Orthorhombic Cd2SnHgTe4 from first principles

Cd2SnHgTe4 was modelled from Cd2MnHgTe4 (Pmm2; itself a constructed crystal) by replacing Mn by Sn.

Structure relaxed by PBEsol in our DFT code. Relaxed separately: the hybrid HSE06 (our DFT code) and the machine-learned potential MACE-MPA-0.

Computing times, on virtual CPUs of a shared AMD EPYC server
Method | k-points | One run
PBEsol (our DFT code) | 4×4×3 | 82 s on 2 CPUs
r2SCAN (our DFT code) | 4×4×3 | 53 s on 2 CPUs
MVS (VASP) | 4×4×3 | not given
HISS (our DFT code) | 2×2×2 | 88 s on 2 CPUs
HSE06 (our DFT code) | 2×2×2 | 81 s on 2 CPUs
MACE-MPA-0 | n/a | under 1 s on 1 CPU
One run is the wall time to compute the 16-atom cell from scratch, at fixed geometry with those k-points, plus any analysis of its bands, orbitals and charges, which differs between methods. Semilocal runs correct the energies, forces and stresses of HISS (our DFT code) and HSE06 (our DFT code) for a coarse k-mesh, and a single run's time leaves them out.

A machine-learned potential finds that this structure, once disturbed, distorts and gains at least 6 meV per atom. Spin-orbit coupling is left out of the properties listed below, though the crystal holds Hg and Te. The HSE06 k-mesh is coarse, which can put its gap about 0.1 eV off.

{"space_group": "Pmm2 (No. 25)", "abc_angstrom": [4.619, 9.527, 6.682], "angles": [90, 90, 90], "sites": [["Sn", "1b", 0, 0.5, 0.9926], ["Cd", "2h", 0.5, 0.2335, 0.5002], ["Te", "1c", 0.5, 0, 0.7602], ["Te", "1d", 0.5, 0.5, 0.6986], ["Te", "2g", 0, 0.2354, 0.2602], ["Hg", "1a", 0, 0, 0.006]]}

Band gap (eV): PBEsol gives 0.39, HSE06 gives 0.97
Formation energy (eV/atom): PBEsol gives −0.186, HSE06 gives −0.338, MACE-MPA-0 gives −0.284
Volume per atom (Å³): PBEsol gives 36.76, HSE06 gives 37.97, MACE-MPA-0 gives 39.85
Harmonic-mean electron mass (m_e): PBEsol gives 0.232, HSE06 gives 0.266
Harmonic-mean hole mass (m_e): PBEsol gives 0.68, HSE06 gives 0.65

In PBEsol the valence edge is mainly Te p. MVS in the program VASP disagrees on the band gap, giving 1.22 eV.

At 0 K, PBEsol finds a vibration that is very soft or unstable.